Relaxed crystal structures

HfF4 (I4/mmm), no spin, relaxed in r2SCAN:
{"group": "I4/mmm", "cell": {"a": 4.111, "c": 7.824}, "sites": [["Hf", "2a", 0, 0, 0], ["F", "4c", 0, 0.5, 0], ["F", "4e", 0, 0, 0.2476]]}

Hf5Ge4 (Pnma), relaxed in OFR2:
{"group": "Pnma", "cell": {"a": 6.989, "b": 13.335, "c": 7.067}, "sites": [["Hf", "4c", 0.184, 0.25, 0.0024], ["Hf", "8d", 0.0174, 0.0953, 0.3228], ["Hf", "8d", 0.1423, 0.6236, 0.1656], ["Ge", "4c", 0.0563, 0.25, 0.6121], ["Ge", "4c", 0.3232, 0.25, 0.3534], ["Ge", "8d", 0.2007, 0.0407, 0.9648]]}
